Relaxed structures: amorphous SiO2/HfO2 with an oxide layer of 75% Ge and 25% Ho

Each slab has the added oxide between SiO2 below and HfO2 above. Learned potentials melted, quenched and relaxed it. DFT then relaxed only its middle, for up to 12 steps.

A slab (Ge6Hf24Ho2O111Si24), relaxed in r2SCAN:
167
Lattice="10.5 0 0 0 10.5 0 0 0 29" pbc="T T F"
O 7.487 4.775 5.083
O 4.785 4.361 5.192
O 6.222 2.207 5.355
O 9.976 4.324 5.516
O 9.567 6.902 5.548
O 2.153 3.563 5.552
Si 6.265 3.812 5.641
O 0.274 1.742 5.842
Si 8.825 5.439 5.846
O 1.538 8.068 5.768
O 9.984 9.557 5.937
O 6.051 10.086 5.915
O 8.296 1.01 6.009
Si 0.625 3.317 6.086
Si 3.409 4.463 6.075
O 2.889 5.972 6.097
O 4.306 8.141 6.172
Si 6.728 1.001 6.339
Si 10.488 8.053 6.286
Si 9.77 0.587 6.429
Si 2.859 7.511 6.537
Si 5.507 8.925 6.918
O 6.395 3.799 7.262
O 8.242 5.737 7.332
O 6.797 7.999 7.356
O 0.604 3.731 7.64
O 3.838 4.085 7.609
O 0.049 7.833 7.938
O 9.853 0.628 8.036
O 6.477 1.127 7.967
Si 7.15 6.618 8.149
O 2.609 7.785 8.12
O 4.895 9.647 8.237
Si 5.287 4.387 8.271
O 5.663 5.964 8.337
Si 1.264 8.239 8.946
Si 5.685 0.274 9.069
Si 0.494 3.679 9.262
O 1.093 9.815 9.428
Si 0.021 0.572 9.486
O 9.554 4.306 9.644
O 7.838 6.432 9.654
O 4.494 1.086 9.764
O 0.594 2.095 9.787
O 5.228 3.815 9.751
O 1.639 4.625 9.956
O 6.856 10.243 10.045
O 1.205 7.28 10.228
Si 8.524 5.206 10.527
O 9.409 0.293 10.66
Si 1.942 5.976 10.85
O 3.529 6.336 10.996
O 7.413 4.138 11.072
Si 5.854 3.775 11.237
Si 7.97 10.26 11.223
Si 4.23 1.297 11.343
O 2.746 1.64 11.726
O 5.396 2.352 11.826
O 9.303 5.79 11.819
O 8.1 8.742 11.781
O 5.923 7.241 11.985
O 4.731 10.427 12.092
Si 4.631 6.292 12.188
O 5.172 4.788 12.283
O 1.377 5.792 12.34
O 7.327 0.639 12.452
Si 7.09 8.008 12.833
O 0.008 3.673 12.944
Si 10.432 5.268 12.903
Ho 1.06 1.922 12.966
Si 5.942 0.102 13.162
O 3.882 6.611 13.588
O 6.329 9.146 13.713
O 10.117 0.641 13.844
O 7.873 7.162 13.928
O 5.267 0.912 14.41
O 10.249 5.876 14.387
O 2.582 2.139 14.668
Ge 3.661 0.779 15.073
O 2.656 9.875 15.164
Ge 9.581 0.067 15.338
Ge 3.785 6.8 15.27
O 10.031 8.805 15.401
Hf 8.957 6.858 15.512
O 4.925 8.053 15.743
O 2.239 7.283 15.819
O 8.01 0.397 15.979
O 7.734 5.328 15.96
O 3.989 5.334 16.279
Hf 1.333 8.923 16.323
Ho 2.834 3.275 16.536
O 0.327 0.511 16.585
O 4.069 1.317 16.718
O 7.688 7.915 16.864
Ge 6.047 8.23 17.03
O 7.163 2.784 17.196
Ge 7.515 4.471 17.404
O 0.094 7.037 17.369
Hf 7.512 0.924 17.815
O 5.943 9.799 17.973
O 1.895 4.724 18.116
O 1.986 9.701 18.177
O 2.099 1.897 18.278
O 4.071 3.505 18.284
O 9.058 4.699 18.278
Hf 4.09 5.646 18.325
O 6.082 4.96 18.416
O 5.127 7.46 18.431
O 9.182 9.933 18.382
Hf 0.292 0.8 18.655
Hf 3.987 0.899 18.697
Ge 0.824 6.153 18.711
O 9.039 1.887 18.761
O 2.537 6.949 19.009
O 5.881 1.541 19.093
Hf 2.249 3.375 19.808
Hf 5.581 3.405 19.831
Hf 9.334 3.558 19.857
O 0.3 7.517 19.922
O 7.479 7.529 19.901
Hf 2.053 8.69 19.901
Hf 9.083 8.655 19.862
Hf 5.965 8.767 19.905
O 0.533 2.333 20.119
O 3.937 9.751 20.137
O 0.503 4.926 20.194
O 3.773 2.102 20.326
O 3.97 4.874 20.317
O 0.491 10.047 20.334
O 7.44 4.042 20.39
O 7.434 10.066 20.358
O 2.195 3.619 21.986
O 5.697 3.616 21.985
O 9.192 3.618 21.983
O 2.199 8.869 21.99
O 5.692 8.868 21.984
O 9.194 8.867 21.987
O 2.194 0.897 22.182
O 5.692 0.896 22.183
O 9.194 0.894 22.181
O 2.195 6.147 22.181
O 5.695 6.145 22.178
O 9.195 6.146 22.181
Hf 0.444 5.034 22.468
Hf 3.944 5.033 22.467
Hf 7.444 5.033 22.467
Hf 0.444 10.284 22.471
Hf 3.943 10.282 22.472
Hf 7.442 10.283 22.469
Hf 2.194 2.37 23.571
Hf 5.694 2.37 23.571
Hf 9.193 2.371 23.568
Hf 2.196 7.618 23.573
Hf 5.695 7.619 23.569
Hf 9.195 7.619 23.572
O 0.441 3.666 23.942
O 3.945 3.665 23.943
O 7.444 3.667 23.945
O 0.443 8.915 23.946
O 3.947 8.914 23.949
O 7.441 8.916 23.943
O 0.443 1.225 23.995
O 3.942 1.223 23.997
O 7.444 1.224 23.993
O 0.445 6.474 23.995
O 3.946 6.472 23.994
O 7.445 6.474 23.993

A slab (Ge6Hf24Ho2O111Si24), relaxed in r2SCAN:
167
Lattice="10.5 0 0 0 10.5 0 0 0 29" pbc="T T F"
O 8.751 1.072 5.181
O 0.899 1.515 5.297
O 9.747 3.645 5.388
O 7.981 8.925 5.458
O 6.188 0.344 5.658
O 3.649 1.097 5.712
O 9.071 6.394 5.664
Si 9.928 2.061 5.768
Si 7.746 10.481 5.898
O 7.373 4.471 6.037
Si 8.949 4.845 6.17
Si 2.13 1.106 6.296
Si 8.864 7.868 6.339
O 10.311 8.581 6.418
Si 5.07 1.144 6.511
O 5.533 2.681 6.677
O 1.906 10.106 6.872
Si 6.373 3.944 7.187
O 9.815 1.931 7.397
O 2.064 2.247 7.429
O 8.029 0.079 7.503
O 5.334 5.141 7.528
Si 0.784 9.171 7.555
O 9.45 4.824 7.726
O 8.181 7.773 7.824
O 4.922 0.519 8.011
O 1.421 7.861 8.241
Si 9.256 0.728 8.336
O 7.304 3.575 8.481
O 10.433 10.126 8.568
O 3.167 4.187 8.677
Si 4.35 5.271 8.797
Si 2.384 2.801 8.892
O 3.718 6.763 8.876
Si 8.499 4.556 9.02
O 7.613 5.838 9.431
Si 2.169 7.036 9.409
Si 7.84 7.415 9.354
Si 4.571 0.758 9.58
O 3.368 1.82 9.704
O 1.216 5.778 9.739
O 8.847 1.161 9.822
O 1.116 3.134 9.785
O 6.43 7.978 10.01
O 3.938 9.859 10.064
O 5.062 4.975 10.186
O 9.454 4.272 10.265
O 9.022 7.829 10.364
Si 0.57 4.48 10.535
O 5.794 1.23 10.553
O 2.383 7.877 10.792
Si 3.332 9.073 11.323
Si 9.221 0.875 11.379
O 6.706 3.58 11.547
Si 5.623 4.752 11.632
Si 6.137 7.874 11.606
O 0.111 1.603 11.787
O 9.54 9.863 11.803
Si 6.458 1.98 11.863
Si 9.02 8.342 11.925
O 0.864 4.635 12.076
O 4.702 8.486 12.061
O 7.932 1.399 12.196
O 6.011 6.292 12.206
O 2.389 9.992 12.269
O 7.423 8.436 12.384
Ge 1.527 0.992 12.592
O 2.671 2.267 12.572
O 4.533 4.425 12.781
O 9.899 7.469 12.898
O 5.516 1.901 13.155
Ho 0.83 6.074 13.61
O 2.981 6.661 13.734
Hf 3.899 2.684 14.002
Hf 4.688 6.1 14.045
O 0.916 0.799 14.264
O 9.829 4.702 14.802
O 3.617 0.942 14.938
O 2.065 3.733 15.024
O 7.133 4.63 15.105
O 4.503 4.46 15.338
O 5.674 7.226 15.422
Ge 2.155 0.223 15.493
Ho 0.032 2.654 15.619
O 7.529 9.323 15.659
Si 8.592 4.995 15.786
O 1.317 6.373 15.811
O 1.925 9.097 15.955
O 8.852 1.294 16.242
Ge 5.946 4.152 16.344
O 8.469 6.591 16.334
Ge 7.027 7.739 16.317
Ge 2.013 4.878 16.373
O 1.525 1.354 16.669
O 5.723 2.448 16.729
Si 8.238 10.368 16.68
O 8.765 3.834 16.926
O 0.998 3.809 17.431
Hf 1.863 7.69 17.415
O 9.399 9.574 17.496
O 2.972 5.714 17.626
O 6.299 5.227 17.653
O 7.189 0.409 17.874
O 3.766 0.844 18.087
O 0.145 6.287 18.09
O 7.195 8.029 18.072
Hf 8.486 2.248 18.324
O 3.45 8.386 18.276
Ge 5.184 2.025 18.436
Hf 2.03 2.111 18.489
Hf 9.243 7.678 18.466
O 10.435 1.675 18.573
O 3.904 3.263 18.685
O 0.73 8.699 18.805
O 6.628 2.97 19.096
Hf 0.168 4.849 19.498
Hf 7.048 4.932 19.521
Hf 3.738 9.847 19.545
Hf 10.364 10.356 19.547
O 8.931 3.784 19.558
Hf 3.4 5.061 19.556
Hf 7.005 9.77 19.65
O 1.85 0.617 19.945
O 5.38 0.881 19.904
O 1.742 3.632 19.861
O 8.665 6.241 19.89
O 8.545 0.921 20.017
O 5.244 5.776 20.044
O 5.344 8.863 20.036
O 8.841 8.903 19.995
O 1.799 6.18 20.09
O 0.016 4.975 21.678
O 3.508 4.967 21.675
O 7.009 4.969 21.673
O 0.008 10.224 21.673
O 3.51 10.219 21.671
O 7.014 10.218 21.671
O 3.511 2.245 21.868
O 7.013 2.245 21.867
O 0.011 2.252 21.864
O 0.013 7.501 21.867
O 3.511 7.494 21.869
O 7.013 7.495 21.868
Hf 1.759 1.134 22.153
Hf 5.261 1.132 22.155
Hf 8.763 1.133 22.157
Hf 1.761 6.382 22.162
Hf 5.261 6.381 22.158
Hf 8.763 6.384 22.157
Hf 0.012 3.718 23.259
Hf 3.51 3.717 23.259
Hf 7.012 3.716 23.256
Hf 0.012 8.97 23.257
Hf 3.512 8.968 23.255
Hf 7.013 8.968 23.256
O 1.762 5.011 23.638
O 5.26 5.01 23.631
O 8.759 5.01 23.628
O 1.76 10.263 23.626
O 5.261 10.26 23.628
O 8.76 10.261 23.631
O 1.759 2.568 23.682
O 5.262 2.568 23.681
O 8.763 2.569 23.684
O 1.762 7.822 23.685
O 5.262 7.819 23.682
O 8.763 7.819 23.684

A slab (Ge6Hf24Ho2O111Si24), relaxed in r2SCAN:
167
Lattice="10.5 0 0 0 10.5 0 0 0 30" pbc="T T F"
O 8.5 3.417 5.315
O 6.526 1.433 5.833
Si 7.221 2.867 6.234
O 3.839 0.305 6.403
O 5.876 3.805 6.447
Si 9.366 3.855 6.704
Si 5.399 0.698 6.799
O 0.466 3.497 6.924
O 9.153 5.465 6.857
O 6.089 9.77 7.067
O 1.533 9.385 7.254
O 3.312 3.668 7.547
Si 2.679 0.043 7.551
O 8.234 2.994 7.587
O 7.688 7.738 7.645
O 1.906 1.447 7.782
Si 1.785 3.06 7.849
Si 4.943 3.433 7.758
O 5.182 1.82 7.99
Si 8.811 6.591 7.978
O 10.291 7.312 8.17
Si 6.584 8.789 8.235
Si 1.046 8.331 8.433
O 5.672 4.279 8.938
O 2.461 7.602 8.876
O 5.242 8.067 8.857
O 3.459 9.999 8.897
O 8.081 5.749 9.175
O 1.367 3.552 9.346
O 7.314 9.8 9.283
Si 3.756 8.474 9.428
O 0.505 9.265 9.647
O 3.836 3.144 10.465
Si 5.029 4.289 10.453
O 9.13 0.738 10.558
O 1.432 1.558 10.747
Si 2.183 3.011 10.711
Si 7.517 5.561 10.708
Si 8.048 10.004 10.699
O 4.317 5.642 11.035
O 4.062 8.238 11.004
O 6.585 6.874 11.126
O 8.911 8.669 11.059
Si 0.022 8.843 11.126
O 6.519 4.301 11.153
Si 0.031 1.05 11.382
O 8.855 5.247 11.583
Si 5.012 7.027 11.583
O 0.752 7.509 11.616
O 6.973 10.175 11.922
O 0.409 10.126 12.048
O 2.053 3.604 12.225
O 10.082 2.139 12.473
Si 9.156 5.263 13.162
O 4.934 7.309 13.19
Si 6.753 0.296 13.403
O 7.607 1.659 13.411
Ge 0.729 7.309 13.363
O 2.781 1.428 13.574
O 0.149 5.676 13.588
O 5.227 0.683 13.702
Si 9.072 2.234 13.718
Si 2.418 3.065 13.745
O 8.162 6.433 13.705
O 2.375 7.119 13.804
O 8.942 3.852 13.985
O 10.267 8.55 14.02
O 3.789 3.908 14.249
Si 3.777 7.668 14.299
Si 3.8 0.456 14.409
O 3.618 9.308 14.525
O 7.212 9.819 14.638
O 1.288 3.229 14.832
O 6.325 4.993 14.935
O 9.677 1.518 15.028
Ge 7.497 6.223 15.276
Ge 4.643 4.918 15.374
O 4.149 6.619 15.554
Ho 10.068 9.879 15.624
O 3.726 1.188 15.899
O 6.972 7.645 16.081
Ho 10.135 3.431 16.236
Si 6.867 9.273 16.165
O 8.855 5.578 16.257
O 7.88 2.945 16.599
O 0.24 8.052 16.567
O 5.461 9.668 16.826
O 1.302 0.046 16.881
Ge 2.365 1.449 16.969
O 4.971 4.016 16.954
Ge 10.176 6.56 17.019
O 8.201 9.813 16.982
O 0.862 5.286 17.062
Ge 6.364 2.836 17.309
O 1.407 2.79 17.489
O 6.011 1.384 18.28
O 3.103 0.931 18.544
O 9.454 6.494 18.635
O 3.205 6.031 18.728
O 10.049 0.902 18.766
O 3.059 8.902 18.819
Hf 4.817 10.042 18.77
O 6.612 3.662 18.938
O 9.936 3.805 18.858
Hf 1.576 4.63 18.869
O 6.554 6.142 18.876
O 3.287 3.552 19.025
O 10.146 8.913 18.98
Hf 1.298 10.083 19.044
O 6.62 9.108 19.065
Hf 8.477 10.035 19.058
Hf 4.831 4.955 19.252
Hf 8.25 4.97 19.347
O 1.202 6.23 20.192
Hf 10.055 2.269 20.263
Hf 3.051 7.452 20.281
O 8.14 1.062 20.355
Hf 3.093 2.115 20.392
Hf 6.457 2.145 20.395
Hf 6.535 7.546 20.39
Hf 10.079 7.454 20.404
O 4.82 0.938 20.456
O 1.376 0.986 20.498
O 1.309 3.494 20.714
O 4.792 6.305 20.709
O 4.771 8.781 20.719
O 8.312 3.534 20.846
O 8.323 6.269 20.816
O 1.357 8.745 20.806
O 8.37 8.808 20.805
O 4.901 3.555 20.862
O 3.07 2.383 22.48
O 6.567 2.386 22.482
O 10.073 2.39 22.478
O 3.072 7.634 22.471
O 6.571 7.638 22.475
O 10.071 7.64 22.479
O 3.071 4.908 22.667
O 6.572 4.913 22.67
O 10.07 4.917 22.676
O 3.073 10.161 22.673
O 6.573 10.165 22.668
O 10.073 10.166 22.665
Hf 1.318 3.798 22.962
Hf 4.821 3.794 22.961
Hf 8.322 3.8 22.963
Hf 1.321 9.048 22.957
Hf 4.823 9.048 22.957
Hf 8.323 9.049 22.958
Hf 3.072 1.131 24.064
Hf 6.572 1.131 24.063
Hf 10.073 1.133 24.06
Hf 3.072 6.382 24.055
Hf 6.572 6.384 24.058
Hf 10.072 6.387 24.064
O 1.318 2.425 24.436
O 4.817 2.427 24.44
O 8.324 2.425 24.433
O 1.324 7.677 24.43
O 4.821 7.676 24.429
O 8.321 7.679 24.431
O 1.324 5.236 24.487
O 4.822 5.235 24.481
O 8.319 5.237 24.492
O 1.32 10.483 24.486
O 4.825 10.485 24.485
O 8.323 10.483 24.486

A slab (Ge6Hf24Ho2O111Si24), relaxed in r2SCAN:
167
Lattice="10.5 0 0 0 10.5 0 0 0 29" pbc="T T F"
O 1.021 2.878 5.238
O 8.848 3.365 5.217
O 9.662 0.844 5.368
O 3.728 3.622 5.403
O 1.872 5.429 5.424
O 8.555 5.945 5.447
O 8.934 8.699 5.365
O 5.6 1.878 5.706
O 6.349 4.383 5.699
Si 10.038 2.383 5.757
Si 2.183 3.877 5.833
Si 7.954 4.515 5.964
O 3.03 7.819 6.052
Si 8.817 10.15 6.1
Si 5.149 3.364 6.151
Si 9.135 7.288 6.166
O 4.617 9.996 6.22
O 7.244 10.468 6.216
O 0.26 7.228 6.344
Si 1.817 6.752 6.38
Si 5.798 0.552 6.596
Si 4.233 8.568 6.886
O 5.679 7.827 7.082
O 10.024 2.492 7.385
O 2.139 3.711 7.454
O 8.223 7.359 7.525
O 8.171 4.303 7.579
O 9.385 9.998 7.601
O 4.959 3.397 7.779
O 2.187 6.271 7.891
O 5.723 0.973 8.178
Si 9.48 3.697 8.327
Si 6.803 7.678 8.251
O 0.044 4.913 8.43
O 3.749 8.803 8.401
O 1.15 9.013 8.398
Si 1.66 4.864 8.486
Si 10.202 9.527 8.882
Si 5.334 2.357 8.984
O 6.925 9.065 9.074
O 6.481 6.551 9.365
Si 2.457 8.853 9.36
O 10.449 0.473 9.6
O 9.173 2.845 9.702
O 2.242 4.641 9.945
O 9.386 8.609 9.921
O 4.098 2.067 10.009
O 6.473 3.041 9.961
O 2.495 7.512 10.274
Si 9.35 1.357 10.377
Si 7.913 9.194 10.361
O 2.396 10.048 10.463
O 8.046 0.32 10.57
Si 6.385 6.75 10.983
O 4.932 7.293 11.388
O 7.353 8.046 11.416
Si 6.54 3.613 11.505
Si 2.096 4.637 11.547
Si 3.897 2.241 11.626
O 6.627 5.247 11.555
Si 3.354 7.331 11.638
O 9.965 1.58 11.844
O 2.643 3.192 11.999
O 0.61 4.892 12.084
Si 2.519 10.128 12.089
O 5.206 3.002 12.201
O 2.949 5.876 12.222
O 3.622 0.802 12.332
O 7.794 3.046 12.37
O 3.041 8.644 12.555
O 1.163 10.454 12.941
Si 10.106 0.503 13.063
O 8.998 9.87 13.164
Ge 8.631 3.004 13.902
Hf 0.479 5.556 13.926
O 7.016 6.827 14.107
O 0.579 7.564 14.108
O 9.807 1.627 14.285
O 9.376 4.495 14.317
Ho 7.556 8.867 14.549
O 1.996 4.929 14.847
O 5.464 4.144 15.033
Ge 6.175 5.796 15.194
O 7.663 2.471 15.255
O 3.073 8.912 15.347
Ge 1.399 8.393 15.383
O 3.084 2.271 15.5
O 4.515 6.403 15.624
O 5.846 8.864 15.843
Hf 3.544 4.088 15.866
O 0.822 9.97 15.996
O 8.721 9.861 16.074
Ge 4.389 8.084 16.235
Hf 9.04 1.385 16.489
O 7.195 5.375 16.533
Hf 2.357 0.793 16.576
O 0.59 2.181 16.728
O 0.875 7.505 16.822
Hf 6.744 3.491 16.969
O 4.055 0.332 17.367
O 7.161 1.329 17.429
O 8.839 3.248 17.523
Hf 9.959 8.964 17.544
O 4.738 3.664 17.561
O 2.256 4.381 17.557
O 8.719 7.522 17.843
O 3.632 7.679 17.789
Ge 0.777 3.452 17.962
O 9.432 0.398 18.319
O 1.927 0.755 18.58
O 0.028 4.974 18.568
Ho 1.74 6.377 18.552
O 6.816 4.028 18.994
O 6.24 6.98 19.118
Hf 7.179 0.525 19.245
O 0.457 9.07 19.245
O 5.594 9.671 19.321
Hf 3.95 0.509 19.355
O 0.273 2.605 19.441
Hf 8.858 3.938 19.442
Ge 7.886 7.414 19.364
O 5.635 1.783 19.595
Hf 4.863 3.657 19.593
Hf 4.569 7.816 19.617
Hf 0.334 0.523 19.769
O 3.419 5.93 19.924
O 8.118 9.112 19.98
O 8.304 2.064 20.116
O 3.306 2.408 20.061
O 8.475 5.897 20.078
O 3.17 9.267 20.121
O 4.478 0.522 21.704
O 9.725 0.519 21.685
O 4.476 4.021 21.703
O 9.726 4.014 21.688
O 4.479 7.516 21.703
O 9.726 7.52 21.686
O 1.95 0.518 21.891
O 7.197 0.516 21.888
O 1.952 4.015 21.894
O 7.197 4.017 21.882
O 1.952 7.52 21.893
O 7.197 7.515 21.879
Hf 3.068 2.266 22.189
Hf 8.315 2.267 22.166
Hf 3.069 5.768 22.187
Hf 8.316 5.766 22.166
Hf 3.066 9.269 22.186
Hf 8.314 9.266 22.165
Hf 0.473 0.516 23.274
Hf 5.733 0.515 23.286
Hf 0.477 4.014 23.276
Hf 5.733 4.016 23.283
Hf 0.477 7.517 23.274
Hf 5.735 7.514 23.281
O 9.683 2.266 23.641
O 9.684 5.767 23.641
O 9.681 9.272 23.64
O 1.625 2.264 23.711
O 4.439 2.27 23.663
O 6.881 2.267 23.699
O 1.624 5.766 23.703
O 4.437 5.768 23.663
O 6.882 5.766 23.697
O 1.623 9.267 23.707
O 4.437 9.269 23.658
O 6.881 9.261 23.699

A slab (Ge6Hf24Ho2O111Si24), relaxed in r2SCAN:
167
Lattice="10.5 0 0 0 10.5 0 0 0 29" pbc="T T F"
O 0.058 4.29 5.134
O 0.013 8.662 5.126
O 9.067 2.102 5.242
O 8.322 10.027 5.205
O 1.52 6.485 5.376
O 8.272 7.332 5.399
O 6.614 1.457 5.523
O 2.605 4.09 5.499
O 2.578 8.879 5.465
O 8.034 4.657 5.596
Si 9.26 3.594 5.803
Si 9.034 8.709 5.775
Si 8.101 0.973 5.878
Si 1.323 4.971 5.873
Si 1.286 8.006 5.854
O 4.821 10.1 5.889
O 4.25 2.17 5.983
O 4.728 7.453 6.02
O 4.949 4.838 6.321
Si 3.943 8.838 6.316
Si 5.319 1.043 6.379
Si 3.852 3.66 6.411
Si 8.076 6.075 6.403
Si 5.199 6.271 7.026
O 6.773 6.34 7.287
O 9.481 3.463 7.42
O 9.126 8.83 7.4
O 8.233 0.871 7.501
O 1.112 4.947 7.501
O 9.29 6.03 7.484
O 1.049 8.034 7.466
O 3.565 8.89 7.895
O 5.707 0.946 7.969
O 3.523 3.583 7.971
Si 10.117 4.784 8.124
Si 10.39 8.672 8.402
O 4.507 6.543 8.473
Si 7.152 0.854 8.72
O 1.491 1.993 8.748
Si 4.323 8.06 9.039
O 0.242 10.181 8.95
Si 2.976 2.51 9.155
O 5.906 8.319 9.242
O 7.72 10.076 9.562
Si 0.444 1.117 9.711
O 10.268 4.854 9.709
O 9.981 7.807 9.696
O 3.766 1.124 9.768
O 7.081 2.065 9.781
O 9.577 1.979 10.062
O 3.594 8.792 10.299
O 2.931 3.481 10.434
Si 6.742 9.101 10.357
Si 4.063 10.334 10.735
Si 8.242 2.596 10.818
O 7.925 4.159 11.04
O 1.192 0.96 11.109
O 7.647 7.925 11.128
O 5.668 10.078 11.092
Si 9.339 7.84 11.171
Si 0.222 5.148 11.25
O 1.803 5.666 11.274
Si 3.139 4.74 11.425
O 4.581 5.43 11.434
O 9.739 6.395 11.806
Ho 6.642 5.561 11.975
O 9.757 9.151 11.996
O 0.153 3.842 12.159
O 3.403 10.462 12.198
O 8.073 1.926 12.337
Ho 1.305 2.183 12.76
O 3.048 3.851 12.858
O 3.849 7.763 13.152
O 1.548 8.953 13.218
Si 3.131 9.229 13.24
O 5.999 3.635 13.3
Si 0.077 9.643 13.314
O 0.144 0.671 13.713
Ge 7.475 2.625 13.824
O 6.374 6.647 13.858
Ge 4.378 3.833 14.022
Ge 4.78 6.96 14.419
O 8.348 3.976 14.541
O 9.806 8.776 14.525
O 3.759 9.902 14.551
O 3.982 2.305 14.75
O 4.163 5.339 14.876
O 7.229 1.381 15.01
O 0.521 4.17 15.823
Ge 0.156 8.324 15.924
O 4.691 7.907 15.968
O 1.94 8.201 15.956
Hf 9.182 4.652 16.193
Ge 3.423 9.402 16.187
O 2.493 0.605 16.306
Ge 3.987 1.795 16.449
O 7.064 9.329 16.66
O 10.263 6.823 16.768
Hf 6.941 0.763 16.893
O 4.775 0.16 16.984
O 5.627 2.497 16.996
O 8.172 3.123 17.246
O 3.062 3.011 17.256
O 7.729 5.772 17.311
Hf 6.396 7.587 17.361
O 0.136 9.388 17.398
Hf 1.495 4.094 17.54
O 2.455 5.925 17.607
O 5.219 5.723 17.66
O 0.462 2.278 17.973
Hf 6.389 4.136 17.973
O 2.886 9.19 18.003
Hf 1.491 0.606 18.085
O 8.606 0.711 18.149
Hf 1.586 7.598 18.166
O 10.051 4.599 18.314
O 8.019 7.901 18.669
O 5.176 8.111 18.767
Hf 9.211 2.58 18.959
Hf 9.225 9.49 19.089
Hf 3.863 5.606 19.215
Hf 9.024 6.178 19.171
O 2.871 1.031 19.35
Hf 4.496 9.944 19.289
O 6.143 0.53 19.361
O 5.201 4.025 19.547
O 10.485 7.683 19.474
O 2.301 4.333 19.589
O 0.356 0.047 19.703
O 7.755 4.328 19.66
O 2.537 7.114 19.91
O 8.277 1.781 20.601
O 0.197 2.447 20.706
O 10.456 5.52 20.892
O 3.246 9.735 20.875
O 8.276 6.622 20.989
O 8.448 9.453 21.045
O 4.859 5.836 21.105
O 5.763 9.211 21.187
Hf 1.652 0.66 21.386
Hf 1.367 4.005 21.351
Hf 6.351 4.318 21.372
Hf 6.793 0.556 21.454
O 5.656 2.396 21.527
Hf 1.258 7.267 21.608
O 0.8 9.236 21.723
O 2.679 2.556 21.878
Hf 6.93 7.74 22.134
Hf 9.35 2.241 22.297
O 7.984 3.736 22.418
O 2.295 5.462 22.357
Hf 9.139 5.549 22.514
Hf 4.138 9.376 22.59
O 6.861 5.812 22.82
O 2.842 7.79 22.816
Hf 9.523 9.52 22.755
O 0.171 0.792 22.907
O 10.446 3.93 22.939
Hf 4.149 6.049 22.92
O 8.173 0.698 22.962
Hf 4.265 2.147 22.96
O 10.222 7.209 23
O 2.943 0.438 23.119
O 5.457 0.457 23.08
O 4.596 4.097 23.434
O 5.227 7.762 23.353
O 7.989 8.498 23.527
